Relaxed structures from a DFT study of the CsCl-type RhAl(110) / 14.3 O atoms per nm² / CsCl-type RhAl(110) junction

They can include metastable forms and reference structures, such as a clean host or a free molecule. Learned potentials proposed many of the starting structures, and made any amorphous part.

The stack (Al50O9Rh50), relaxed in r2SCAN under constraints:
109
Lattice="7.296 0 0 2.432 8.5984 0 0 0 35" pbc="T T F"
Rh 3.648 0 6.5
Al 6.08 0.86 6.5
Rh 1.216 1.72 6.5
Al 3.648 2.58 6.5
Rh 6.08 3.439 6.5
Al 1.216 4.299 6.5
Rh 3.648 5.159 6.5
Al 6.08 6.019 6.5
Rh 8.512 6.879 6.5
Al 3.648 7.739 6.5
Rh 0 0 8.606
Al 2.432 0.86 8.606
Rh 4.864 1.72 8.606
Al 7.296 2.58 8.606
Rh 2.432 3.439 8.606
Al 4.864 4.299 8.606
Rh 7.296 5.159 8.606
Al 2.432 6.019 8.606
Rh 4.864 6.879 8.606
Al 7.296 7.739 8.606
Rh 3.648 0 10.66
Al 6.081 0.863 10.719
Rh 1.228 1.748 10.677
Al 3.649 2.582 10.741
Rh 6.084 3.458 10.695
Al 1.216 4.3 10.743
Rh 3.644 5.14 10.695
Al 6.079 6.017 10.741
Rh 8.499 6.851 10.677
Al 3.646 7.736 10.718
Rh -0.001 0.001 12.694
Rh 4.89 6.879 12.748
Al 2.41 0.847 12.769
Rh 4.836 1.719 12.751
Al 7.255 2.587 12.791
Al 4.864 4.299 12.834
Al 2.472 6.012 12.791
Al 7.316 7.753 12.769
Rh 2.411 3.432 12.872
Rh 7.316 5.168 12.872
Rh 6.076 8.595 14.643
Rh 1.084 1.592 14.657
Rh 8.643 7.007 14.657
Rh 6.045 3.404 14.784
Rh 3.682 5.196 14.783
Al 3.43 2.645 15.104
Al 6.299 5.949 15.106
Al 1.217 4.3 15.175
O 7.295 0.001 15.872
O 4.797 1.889 15.941
O 4.936 6.723 15.934
O 1.998 2.965 16.288
O 7.732 5.635 16.289
Al 6.004 0.899 16.693
Al 3.725 7.704 16.692
O 2.135 0.393 17.696
O 7.594 8.209 17.696
O 6.99 2.011 17.753
O 2.741 6.59 17.751
Al 1.56 2.191 17.904
Al 8.17 6.411 17.904
Al 3.649 0.002 18.876
Al 6.219 3.311 19.005
Al 3.51 5.291 19.006
Rh 3.714 2.719 19.276
Rh 1.217 4.302 19.325
Rh 6.016 5.884 19.276
Rh 6.08 0.819 19.459
Rh 3.649 7.784 19.459
Rh 2.434 0.853 21.281
Al 4.816 1.743 21.3
Rh 7.261 2.558 21.337
Al 2.424 3.425 21.27
Al 7.304 5.177 21.27
Rh 2.467 6.045 21.337
Al 4.912 6.86 21.3
Rh 7.294 7.75 21.281
Al 0 0.002 21.378
Rh 4.864 4.302 21.356
Al 3.648 0.002 23.335
Rh 6.068 0.855 23.437
Al 1.225 1.722 23.363
Rh 3.641 2.577 23.418
Al 6.084 3.44 23.366
Rh 1.216 4.302 23.399
Al 3.645 5.163 23.366
Rh 6.087 6.026 23.418
Al 8.503 6.881 23.363
Rh 3.661 7.748 23.437
Al 0 0.003 25.492
Rh 2.432 0.862 25.492
Al 4.864 1.722 25.492
Rh 7.296 2.582 25.492
Al 2.432 3.442 25.492
Rh 4.864 4.302 25.492
Al 7.296 5.162 25.492
Rh 2.432 6.021 25.492
Al 4.864 6.881 25.492
Rh 7.296 7.741 25.492
Al 3.648 0.003 27.599
Rh 6.08 0.862 27.599
Al 1.216 1.722 27.599
Rh 3.648 2.582 27.599
Al 6.08 3.442 27.599
Rh 1.216 4.302 27.599
Al 3.648 5.162 27.599
Rh 6.08 6.021 27.599
Al 8.512 6.881 27.599
Rh 3.648 7.741 27.599

The stack (Al50O9Rh50), relaxed in r2SCAN under constraints:
109
Lattice="7.296 0 0 2.432 8.5984 0 0 0 35" pbc="T T F"
Rh 3.648 0 6.5
Al 6.08 0.86 6.5
Rh 1.216 1.72 6.5
Al 3.648 2.58 6.5
Rh 6.08 3.439 6.5
Al 1.216 4.299 6.5
Rh 3.648 5.159 6.5
Al 6.08 6.019 6.5
Rh 8.512 6.879 6.5
Al 3.648 7.739 6.5
Rh 0 0 8.606
Al 2.432 0.86 8.606
Rh 4.864 1.72 8.606
Al 7.296 2.58 8.606
Rh 2.432 3.439 8.606
Al 4.864 4.299 8.606
Rh 7.296 5.159 8.606
Al 2.432 6.019 8.606
Rh 4.864 6.879 8.606
Al 7.296 7.739 8.606
Al 6.088 0.856 10.738
Rh 1.214 1.716 10.664
Al 3.656 2.582 10.719
Rh 6.084 3.455 10.665
Al 8.507 4.303 10.734
Rh 3.655 5.183 10.687
Rh 8.513 6.872 10.704
Rh 6.075 8.574 10.679
Al 6.076 6.021 10.753
Al 3.646 7.746 10.759
Rh 4.87 1.719 12.709
Rh 2.411 3.442 12.73
Rh 0.045 0.022 12.826
Al 2.459 0.884 12.758
Al 7.287 2.566 12.776
Al 4.822 4.311 12.794
Rh 7.254 5.121 12.839
Al 2.447 6.017 12.801
Al 7.348 7.731 12.8
Rh 4.88 6.902 12.878
Rh 3.765 0.111 14.661
Rh 1.297 1.781 14.663
Rh 5.958 3.321 14.656
Rh 3.601 5.15 14.779
Rh 8.567 6.86 14.756
Al 8.284 4.352 15.13
Al 6.016 6.061 15.138
Al 3.662 7.781 15.263
O 5.001 1.733 15.875
O 2.359 3.522 15.924
Al 6.023 0.281 16.131
O 6.844 4.794 16.273
O 5.245 7.399 16.261
O 0.505 0.553 16.43
Al 3.681 2.624 16.637
O 2.886 1.336 17.663
O 4.55 3.759 17.742
O 7.696 8.234 17.672
Al 6.353 4.136 17.905
Al 5.834 8.101 17.877
Al 1.084 1.218 18.06
O 7.425 2.727 18.141
Al 3.79 5.017 19.047
Al 8.43 7.021 19.014
Rh 1.303 4.407 19.319
Rh 3.661 7.595 19.278
Rh 6.162 0.959 19.415
Rh 6.085 6.087 19.383
Rh 3.68 2.524 19.488
Al 0.088 0.005 21.266
Rh 2.478 0.873 21.32
Al 2.429 3.448 21.325
Al 7.32 5.154 21.294
Rh 2.444 6.01 21.328
Al 4.887 6.915 21.335
Rh 7.373 7.779 21.331
Al 4.918 1.728 21.376
Rh 7.327 2.585 21.362
Rh 4.87 4.285 21.352
Al 3.672 0.011 23.37
Al 1.253 1.719 23.36
Al 6.123 3.443 23.384
Rh 1.246 4.306 23.445
Al 3.679 5.162 23.374
Rh 6.115 6.029 23.42
Al 8.54 6.889 23.369
Rh 3.67 7.737 23.43
Rh 6.123 0.865 23.456
Rh 3.675 2.582 23.458
Al 0.031 0.004 25.51
Rh 2.463 0.863 25.51
Al 4.895 1.723 25.51
Rh 7.327 2.583 25.51
Al 2.463 3.443 25.51
Rh 4.895 4.303 25.51
Al 7.327 5.163 25.51
Rh 2.463 6.022 25.51
Al 4.895 6.882 25.51
Rh 7.327 7.742 25.51
Al 3.679 0.004 27.616
Rh 6.111 0.863 27.616
Al 1.247 1.723 27.616
Rh 3.679 2.583 27.616
Al 6.111 3.443 27.616
Rh 1.247 4.303 27.616
Al 3.679 5.163 27.616
Rh 6.111 6.022 27.616
Al 8.543 6.882 27.616
Rh 3.679 7.742 27.616

The stack (Al50O9Rh50), relaxed in r2SCAN under constraints:
109
Lattice="7.296 0 0 2.432 8.5984 0 0 0 35" pbc="T T F"
Rh 3.648 0 6.5
Al 6.08 0.86 6.5
Rh 1.216 1.72 6.5
Al 3.648 2.58 6.5
Rh 6.08 3.439 6.5
Al 1.216 4.299 6.5
Rh 3.648 5.159 6.5
Al 6.08 6.019 6.5
Rh 8.512 6.879 6.5
Al 3.648 7.739 6.5
Rh 0 0 8.606
Al 2.432 0.86 8.606
Rh 4.864 1.72 8.606
Al 7.296 2.58 8.606
Rh 2.432 3.439 8.606
Al 4.864 4.299 8.606
Rh 7.296 5.159 8.606
Al 2.432 6.019 8.606
Rh 4.864 6.879 8.606
Al 7.296 7.739 8.606
Rh 3.667 0.025 10.674
Al 6.077 0.855 10.744
Rh 1.212 1.708 10.695
Rh 6.062 3.414 10.673
Al 1.217 4.301 10.735
Rh 3.639 5.153 10.682
Al 6.084 6.019 10.717
Rh 8.521 6.89 10.689
Al 3.645 7.735 10.729
Al 3.639 2.584 10.753
Rh 7.278 5.152 12.717
Rh 4.847 6.889 12.711
Al 2.473 0.834 12.781
Al 7.285 2.597 12.758
Rh 2.436 3.427 12.812
Al 4.857 4.3 12.77
Al 2.409 6.002 12.838
Al 7.289 7.729 12.8
Rh 9.722 8.586 12.844
Rh 4.871 1.714 12.87
Rh 1.227 1.728 14.63
Rh 6.148 3.554 14.667
Rh 3.685 5.162 14.742
Rh 8.414 6.824 14.792
Rh 6.053 8.488 14.758
Al 3.643 2.62 15.139
Al 3.45 7.733 15.13
Al 5.991 0.851 15.165
O 4.854 6.93 15.939
O 7.336 5.112 15.975
O 0.269 0.476 16.22
Al 1.77 4.619 16.183
O 5.072 2.093 16.255
O 2.089 2.804 16.389
Al 5.943 5.845 16.781
Al 1.175 1.555 17.39
O 5.042 4.538 17.694
O 2.161 5.28 17.835
Al 5.406 2.74 17.935
O 7.146 2.411 18.141
O 2.326 0.516 18.197
Al 3.572 4.738 18.953
Al 8.509 6.431 19.022
Al 6.1 8.211 19.009
Rh 5.991 0.401 19.259
Rh 3.482 2.182 19.339
Rh 6.073 5.777 19.268
Rh 3.577 7.469 19.315
Rh 8.338 3.83 19.41
Al 4.804 1.369 21.224
Rh 4.786 3.951 21.228
Rh 2.353 5.644 21.223
Rh 7.217 2.203 21.342
Al 2.348 3.067 21.304
Al 7.203 4.782 21.292
Al 4.758 6.518 21.255
Rh 7.222 7.37 21.264
Al 2.358 8.242 21.275
Rh 2.363 0.467 21.372
Al 5.996 3.059 23.328
Al 3.579 4.772 23.319
Al 8.434 6.503 23.338
Rh 5.983 0.471 23.383
Al 1.12 1.344 23.355
Rh 3.571 2.206 23.388
Rh 1.147 3.947 23.395
Rh 5.996 5.646 23.369
Rh 3.547 7.333 23.395
Al 5.995 8.221 23.351
Rh 2.346 0.479 25.464
Al 4.778 1.339 25.464
Rh 7.21 2.199 25.464
Al 2.346 3.059 25.464
Rh 4.778 3.919 25.464
Al 7.21 4.778 25.464
Rh 2.346 5.638 25.464
Al 4.778 6.498 25.464
Rh 7.21 7.358 25.464
Al 2.346 8.218 25.464
Rh 5.994 0.479 27.57
Al 1.13 1.339 27.57
Rh 3.562 2.199 27.57
Al 5.994 3.059 27.57
Rh 1.13 3.919 27.57
Al 3.562 4.778 27.57
Rh 5.994 5.638 27.57
Al 8.426 6.498 27.57
Rh 3.562 7.358 27.57
Al 5.994 8.218 27.57

The stack (Al50O9Rh50), relaxed in r2SCAN under constraints:
109
Lattice="7.296 0 0 2.432 8.5984 0 0 0 35" pbc="T T F"
Rh 3.648 0 6.5
Al 6.08 0.86 6.5
Rh 1.216 1.72 6.5
Al 3.648 2.58 6.5
Rh 6.08 3.439 6.5
Al 1.216 4.299 6.5
Rh 3.648 5.159 6.5
Al 6.08 6.019 6.5
Rh 8.512 6.879 6.5
Al 3.648 7.739 6.5
Rh 0 0 8.606
Al 2.432 0.86 8.606
Rh 4.864 1.72 8.606
Al 7.296 2.58 8.606
Rh 2.432 3.439 8.606
Al 4.864 4.299 8.606
Rh 7.296 5.159 8.606
Al 2.432 6.019 8.606
Rh 4.864 6.879 8.606
Al 7.296 7.739 8.606
Al 6.101 0.853 10.737
Rh 1.219 1.725 10.662
Al 3.652 2.587 10.726
Rh 6.071 3.447 10.668
Al 8.499 4.314 10.727
Rh 3.645 5.156 10.698
Rh 8.518 6.88 10.685
Rh 6.093 8.597 10.672
Al 6.07 6.03 10.754
Al 3.657 7.737 10.77
Rh 4.855 1.725 12.739
Rh 0.012 0.021 12.795
Al 2.463 0.836 12.755
Al 7.252 2.607 12.762
Rh 2.399 3.433 12.778
Rh 7.306 5.144 12.779
Al 2.468 6.05 12.812
Rh 4.914 6.897 12.814
Al 7.337 7.745 12.823
Al 4.889 4.308 12.854
Rh 1.19 1.7 14.609
Rh 3.787 0.161 14.736
Rh 5.972 3.172 14.831
Rh 3.698 5.208 14.789
Rh 8.61 6.92 14.762
Al 3.578 2.63 14.996
Al 8.493 4.309 15.057
Al 6.108 0.644 15.766
O 7.498 5.405 16.048
Al 5.759 5.71 16.107
Al 3.517 7.423 16.113
O 2.137 3.107 16.16
O 0.611 0.611 16.419
O 5.388 7.525 16.448
Al 1.381 1.992 17.373
O 5.535 0.086 17.485
O 5.261 5.061 17.768
O 2.941 6.798 17.767
Al 6.223 8.377 17.857
O 2.765 1.216 18.128
O 7.388 2.945 18.06
Al 8.698 7.313 18.733
Al 6.093 3.841 18.908
Al 3.79 5.514 18.87
Rh 3.765 2.84 19.249
Rh 1.388 4.604 19.22
Rh 6.33 1.268 19.294
Rh 6.376 6.41 19.29
Rh 3.933 8.18 19.35
Rh 2.648 6.372 21.13
Al 0.195 0.367 21.22
Al 5.039 2.056 21.19
Al 2.615 3.781 21.171
Rh 5.035 4.613 21.166
Al 7.533 5.487 21.203
Al 5.102 7.216 21.206
Rh 7.529 8.092 21.172
Rh 2.621 1.195 21.273
Rh 7.468 2.918 21.251
Al 3.84 5.497 23.243
Al 8.707 7.226 23.236
Al 3.854 0.339 23.25
Rh 6.275 1.198 23.32
Al 1.421 2.062 23.269
Rh 3.846 2.925 23.321
Al 6.273 3.777 23.257
Rh 1.423 4.652 23.301
Rh 6.278 6.348 23.291
Rh 3.84 8.06 23.307
Al 0.197 0.336 25.383
Rh 2.629 1.196 25.383
Al 5.061 2.056 25.383
Rh 7.493 2.915 25.383
Al 2.629 3.775 25.383
Rh 5.061 4.635 25.383
Al 7.493 5.495 25.383
Rh 2.629 6.355 25.383
Al 5.061 7.215 25.383
Rh 7.493 8.074 25.383
Al 3.845 0.336 27.489
Rh 6.277 1.196 27.489
Al 1.413 2.056 27.489
Rh 3.845 2.915 27.489
Al 6.277 3.775 27.489
Rh 1.413 4.635 27.489
Al 3.845 5.495 27.489
Rh 6.277 6.355 27.489
Al 8.709 7.215 27.489
Rh 3.845 8.074 27.489

The stack (Al50O9Rh50), relaxed in r2SCAN under constraints:
109
Lattice="7.296 0 0 2.432 8.5984 0 0 0 35" pbc="T T F"
Rh 3.648 0 6.5
Al 6.08 0.86 6.5
Rh 1.216 1.72 6.5
Al 3.648 2.58 6.5
Rh 6.08 3.439 6.5
Al 1.216 4.299 6.5
Rh 3.648 5.159 6.5
Al 6.08 6.019 6.5
Rh 8.512 6.879 6.5
Al 3.648 7.739 6.5
Rh 0 0 8.606
Al 2.432 0.86 8.606
Rh 4.864 1.72 8.606
Al 7.296 2.58 8.606
Rh 2.432 3.439 8.606
Al 4.864 4.299 8.606
Rh 7.296 5.159 8.606
Al 2.432 6.019 8.606
Rh 4.864 6.879 8.606
Al 7.296 7.739 8.606
Rh 3.651 0 10.702
Rh 1.217 1.713 10.677
Al 3.662 2.582 10.743
Rh 6.077 3.435 10.67
Al 1.221 4.303 10.717
Rh 3.651 5.165 10.667
Al 6.075 6.023 10.73
Rh 8.516 6.894 10.684
Al 3.641 7.747 10.747
Al 6.085 0.867 10.755
Rh 2.429 3.442 12.727
Rh 7.269 5.158 12.723
Rh 0.032 0.009 12.838
Al 2.453 0.872 12.786
Rh 4.883 1.755 12.824
Al 7.302 2.581 12.787
Al 4.855 4.307 12.81
Al 2.431 6.029 12.782
Rh 4.848 6.863 12.815
Al 7.341 7.753 12.808
Rh 3.73 0.057 14.71
Rh 1.306 1.816 14.675
Rh 6.171 3.518 14.711
Rh 3.565 5.124 14.737
Rh 8.52 6.811 14.735
Al 5.908 6.057 15.051
Al 3.58 7.83 15.159
Al 3.94 2.444 15.282
O 2.598 3.468 15.883
O 7.253 5.231 15.904
Al 5.746 0.463 16.162
O 5.097 7.282 16.21
O 0.29 0.438 16.347
O 5.31 2.268 16.545
Al 1.243 4.292 16.615
O 7.698 2.964 17.552
O 7.575 8.019 17.584
O 1.97 5.413 17.847
Al 5.764 7.774 17.853
Al 0.791 1.21 17.952
O 2.499 0.752 18.075
Al 5.869 2.955 18.238
Al 8.26 6.685 18.834
Al 3.438 4.881 19.01
Rh 5.86 5.581 19.169
Rh 6.049 0.64 19.28
Rh 3.544 2.34 19.267
Rh 3.523 7.446 19.259
Rh 8.325 4.002 19.383
Rh 2.301 0.553 21.25
Al 4.72 1.421 21.199
Rh 7.152 2.293 21.223
Al 2.296 3.107 21.24
Rh 4.689 3.979 21.243
Al 7.091 4.877 21.239
Rh 2.255 5.712 21.209
Al 4.739 6.559 21.174
Rh 7.147 7.419 21.189
Al 9.596 8.31 21.22
Rh 5.92 0.545 23.322
Al 1.059 1.412 23.255
Rh 3.493 2.262 23.345
Al 5.933 3.121 23.266
Rh 8.36 4.006 23.333
Al 3.492 4.848 23.268
Rh 5.909 5.706 23.335
Al 8.337 6.582 23.266
Rh 3.484 7.419 23.319
Al 5.917 8.286 23.258
Rh 2.27 0.546 25.401
Al 4.702 1.406 25.401
Rh 7.134 2.266 25.401
Al 2.27 3.126 25.401
Rh 4.702 3.986 25.401
Al 7.134 4.845 25.401
Rh 2.27 5.705 25.401
Al 4.702 6.565 25.401
Rh 7.134 7.425 25.401
Al 9.566 8.285 25.401
Rh 5.918 0.546 27.507
Al 1.054 1.406 27.507
Rh 3.486 2.266 27.507
Al 5.918 3.126 27.507
Rh 8.35 3.986 27.507
Al 3.486 4.845 27.507
Rh 5.918 5.705 27.507
Al 8.35 6.565 27.507
Rh 3.486 7.425 27.507
Al 5.918 8.285 27.507

The stack (Al50O9Rh50), relaxed in r2SCAN under constraints:
109
Lattice="7.296 0 0 2.432 8.5984 0 0 0 35" pbc="T T F"
Rh 3.648 0 6.5
Al 6.08 0.86 6.5
Rh 1.216 1.72 6.5
Al 3.648 2.58 6.5
Rh 6.08 3.439 6.5
Al 1.216 4.299 6.5
Rh 3.648 5.159 6.5
Al 6.08 6.019 6.5
Rh 8.512 6.879 6.5
Al 3.648 7.739 6.5
Rh 0 0 8.606
Al 2.432 0.86 8.606
Rh 4.864 1.72 8.606
Al 7.296 2.58 8.606
Rh 2.432 3.439 8.606
Al 4.864 4.299 8.606
Rh 7.296 5.159 8.606
Al 2.432 6.019 8.606
Rh 4.864 6.879 8.606
Al 7.296 7.739 8.606
Rh 3.653 0 10.694
Rh 1.212 1.694 10.679
Al 3.657 2.576 10.738
Rh 6.07 3.436 10.669
Al 1.219 4.306 10.722
Rh 3.644 5.162 10.659
Al 6.074 6.024 10.739
Rh 8.524 6.904 10.683
Al 6.077 0.868 10.759
Al 3.653 7.736 10.757
Al 7.308 2.608 12.735
Rh 2.43 3.417 12.704
Rh 7.284 5.157 12.72
Al 2.495 0.847 12.822
Rh 4.895 1.724 12.838
Al 4.849 4.326 12.798
Al 2.407 6.048 12.797
Rh 4.822 6.864 12.8
Al 7.315 7.739 12.793
Rh 0.015 0.02 12.874
Rh 1.285 1.84 14.64
Rh 6.145 3.523 14.655
Rh 3.496 5.041 14.699
Rh 8.442 6.829 14.77
Rh 6.137 8.537 14.764
Al 6.044 0.914 15.206
Al 3.521 7.746 15.153
O 2.522 3.429 15.857
O 7.294 5.295 15.906
Al 3.524 1.959 16.103
Al 5.549 5.659 16.052
O 0.306 0.537 16.221
O 4.95 7.306 16.171
O 5.296 2.27 16.38
Al 1.258 4.34 16.666
O 2.731 1.32 17.628
O 7.639 3.037 17.615
O 5.178 4.789 17.621
O 2.151 5.443 17.808
Al 0.871 1.213 17.851
Al 5.789 3.035 17.997
Al 3.711 5.023 18.837
Al 3.478 0.013 18.863
Al 8.542 6.697 18.994
Rh 5.976 0.644 19.164
Rh 6.125 6.103 19.244
Rh 3.602 7.657 19.243
Rh 3.661 2.538 19.301
Rh 1.171 4.141 19.412
Rh 2.402 0.722 21.245
Al 4.86 1.599 21.186
Rh 7.261 2.465 21.214
Rh 4.816 4.2 21.206
Al 7.202 5.058 21.236
Rh 2.366 5.859 21.237
Al 4.8 6.76 21.215
Al 9.676 8.491 21.179
Al 2.412 3.282 21.277
Rh 7.242 7.616 21.259
Rh 6.026 0.724 23.329
Al 1.148 1.584 23.268
Rh 3.604 2.438 23.345
Al 6.036 3.298 23.258
Al 3.61 5.017 23.283
Rh 6.021 5.882 23.346
Al 8.458 6.747 23.285
Rh 3.581 7.592 23.334
Al 6.018 8.467 23.284
Rh 8.459 4.164 23.351
Rh 2.372 0.715 25.412
Al 4.804 1.575 25.412
Rh 7.236 2.435 25.412
Al 2.372 3.294 25.412
Rh 4.804 4.154 25.412
Al 7.236 5.014 25.412
Rh 2.372 5.874 25.412
Al 4.804 6.734 25.412
Rh 7.236 7.594 25.412
Al 9.668 8.453 25.412
Rh 6.02 0.715 27.518
Al 1.156 1.575 27.518
Rh 3.588 2.435 27.518
Al 6.02 3.294 27.518
Rh 8.452 4.154 27.518
Al 3.588 5.014 27.518
Rh 6.02 5.874 27.518
Al 8.452 6.734 27.518
Rh 3.588 7.594 27.518
Al 6.02 8.453 27.518

The stack (Al50O9Rh50), relaxed in r2SCAN under constraints:
109
Lattice="7.296 0 0 2.432 8.5984 0 0 0 35" pbc="T T F"
Rh 3.648 0 6.5
Al 6.08 0.86 6.5
Rh 1.216 1.72 6.5
Al 3.648 2.58 6.5
Rh 6.08 3.439 6.5
Al 1.216 4.299 6.5
Rh 3.648 5.159 6.5
Al 6.08 6.019 6.5
Rh 8.512 6.879 6.5
Al 3.648 7.739 6.5
Rh 0 0 8.606
Al 2.432 0.86 8.606
Rh 4.864 1.72 8.606
Al 7.296 2.58 8.606
Rh 2.432 3.439 8.606
Al 4.864 4.299 8.606
Rh 7.296 5.159 8.606
Al 2.432 6.019 8.606
Rh 4.864 6.879 8.606
Al 7.296 7.739 8.606
Rh 1.203 1.71 10.683
Al 3.655 2.571 10.739
Rh 6.084 3.441 10.699
Al 1.217 4.289 10.728
Rh 3.661 5.162 10.682
Al 6.068 6.014 10.729
Rh 8.515 6.879 10.666
Al 3.637 7.738 10.749
Rh 6.06 8.587 10.671
Al 6.073 0.867 10.75
Rh 2.409 3.433 12.743
Al 7.289 7.746 12.722
Al 2.381 0.886 12.792
Rh 4.836 1.696 12.774
Al 7.289 2.54 12.841
Al 4.866 4.269 12.834
Rh 7.301 5.171 12.779
Al 2.476 5.976 12.767
Rh 4.862 6.862 12.838
Rh 2.435 8.567 12.816
Rh 3.645 0.014 14.619
Rh 8.516 6.865 14.613
Rh 1.267 1.784 14.842
Rh 6.067 3.36 14.812
Rh 3.557 4.961 14.812
Al 8.411 4.306 15.039
Al 5.953 5.959 15.131
Al 3.566 7.803 15.176
Al 4.013 2.793 16.061
Al 6.377 1.176 16.186
O 7.518 5.614 16.154
O 5.064 7.265 16.218
O 9.32 7.966 16.414
O 4.469 1.015 16.456
Al 8.429 6.642 17.362
Al 5.856 8.415 17.394
O 4.315 3.439 17.78
O 6.714 1.815 17.87
O 2.123 0.742 18.052
O 2.257 5.559 18.108
O 7.07 7.409 18.193
Al 5.822 3.091 18.918
Al 3.584 4.722 18.936
Al 0.798 1.382 19.053
Rh 8.253 4.017 19.298
Rh 5.887 5.729 19.292
Rh 5.713 0.379 19.444
Rh 3.297 2.148 19.379
Rh 3.368 7.346 19.395
Rh 6.987 2.227 21.23
Rh 4.58 3.937 21.202
Rh 2.129 0.51 21.314
Al 4.551 1.358 21.302
Al 2.116 3.095 21.266
Al 7.017 4.811 21.251
Rh 2.169 5.663 21.317
Al 4.618 6.522 21.262
Al 9.456 8.22 21.305
Rh 7.02 7.388 21.368
Al 0.932 1.363 23.336
Al 5.79 3.088 23.335
Al 3.359 4.804 23.33
Al 8.224 6.517 23.349
Rh 5.807 0.526 23.396
Rh 3.365 2.242 23.383
Rh 8.217 3.933 23.379
Rh 5.781 5.639 23.384
Rh 3.366 7.38 23.403
Al 5.794 8.238 23.352
Rh 2.146 0.505 25.466
Al 4.578 1.365 25.466
Rh 7.01 2.224 25.466
Al 2.146 3.084 25.466
Rh 4.578 3.944 25.466
Al 7.01 4.804 25.466
Rh 2.146 5.664 25.466
Al 4.578 6.524 25.466
Rh 7.01 7.383 25.466
Al 9.442 8.243 25.466
Rh 5.794 0.505 27.572
Al 0.93 1.365 27.572
Rh 3.362 2.224 27.572
Al 5.794 3.084 27.572
Rh 8.226 3.944 27.572
Al 3.362 4.804 27.572
Rh 5.794 5.664 27.572
Al 8.226 6.524 27.572
Rh 3.362 7.383 27.572
Al 5.794 8.243 27.572

The stack (Al50O9Rh50), relaxed in r2SCAN under constraints:
109
Lattice="7.296 0 0 2.432 8.5984 0 0 0 35" pbc="T T F"
Rh 3.648 0 6.5
Al 6.08 0.86 6.5
Rh 1.216 1.72 6.5
Al 3.648 2.58 6.5
Rh 6.08 3.439 6.5
Al 1.216 4.299 6.5
Rh 3.648 5.159 6.5
Al 6.08 6.019 6.5
Rh 8.512 6.879 6.5
Al 3.648 7.739 6.5
Rh 0 0 8.606
Al 2.432 0.86 8.606
Rh 4.864 1.72 8.606
Al 7.296 2.58 8.606
Rh 2.432 3.439 8.606
Al 4.864 4.299 8.606
Rh 7.296 5.159 8.606
Al 2.432 6.019 8.606
Rh 4.864 6.879 8.606
Al 7.296 7.739 8.606
Al 6.091 0.85 10.742
Rh 1.209 1.706 10.698
Al 3.643 2.57 10.725
Rh 6.087 3.44 10.675
Al 8.508 4.287 10.736
Rh 3.65 5.153 10.655
Al 6.073 6.023 10.727
Rh 8.514 6.886 10.672
Rh 6.069 8.592 10.675
Al 3.648 7.746 10.762
Rh 2.428 3.409 12.742
Al 2.456 6 12.727
Rh 4.807 1.677 12.752
Al 7.279 2.566 12.839
Al 4.886 4.299 12.768
Rh 7.31 5.172 12.763
Rh 4.858 6.896 12.8
Al 7.239 7.767 12.802
Rh 2.438 8.593 12.844
Al 2.431 0.822 12.903
Rh 8.533 6.849 14.592
Rh 3.608 5.05 14.68
Rh 5.934 3.368 14.755
Rh 1.254 1.798 14.878
Al 3.765 2.077 15.122
Al 8.254 4.343 15.064
Al 3.74 7.745 15.172
Al 6.389 1.037 15.964
O 4.594 0.781 16.139
Al 5.721 5.476 16.128
O 7.56 5.721 16.223
O 5.109 7.192 16.32
O 9.471 7.889 16.314
Rh 2.671 3.662 16.651
Al 6.065 8.388 17.247
Al 8.648 6.641 17.363
O 6.762 1.82 17.608
Al 1.296 1.959 17.551
O 5.397 4.613 17.727
O 2.627 5.545 17.868
O 7.36 7.563 18.149
O 2.41 0.679 18.156
Al 6.203 3.211 18.792
Al 3.975 5.032 18.953
Rh 3.653 2.36 19.148
Rh 1.353 4.096 19.097
Rh 6.06 0.55 19.312
Rh 6.358 5.955 19.319
Rh 3.852 7.659 19.322
Rh 7.392 2.371 21.093
Al 2.522 3.242 21.101
Rh 5.004 4.102 21.08
Rh 2.558 0.67 21.229
Al 4.947 1.529 21.154
Al 7.469 4.938 21.164
Rh 2.582 5.82 21.177
Al 5 6.691 21.19
Al 2.533 8.395 21.172
Rh 7.431 7.536 21.265
Al 1.339 1.528 23.204
Al 6.219 3.229 23.192
Al 3.771 4.959 23.202
Al 8.637 6.677 23.232
Al 6.206 8.403 23.231
Rh 6.215 0.682 23.282
Rh 3.782 2.404 23.257
Rh 1.345 4.09 23.262
Rh 6.192 5.785 23.274
Rh 3.773 7.541 23.289
Rh 2.559 0.66 25.344
Al 4.991 1.519 25.344
Rh 7.423 2.379 25.344
Al 2.559 3.239 25.344
Rh 4.991 4.099 25.344
Al 7.423 4.959 25.344
Rh 2.559 5.819 25.344
Al 4.991 6.679 25.344
Rh 7.423 7.538 25.344
Al 2.559 8.398 25.344
Rh 6.207 0.66 27.45
Al 1.343 1.519 27.45
Rh 3.775 2.379 27.45
Al 6.207 3.239 27.45
Rh 1.343 4.099 27.45
Al 3.775 4.959 27.45
Rh 6.207 5.819 27.45
Al 8.639 6.679 27.45
Rh 3.775 7.538 27.45
Al 6.207 8.398 27.45
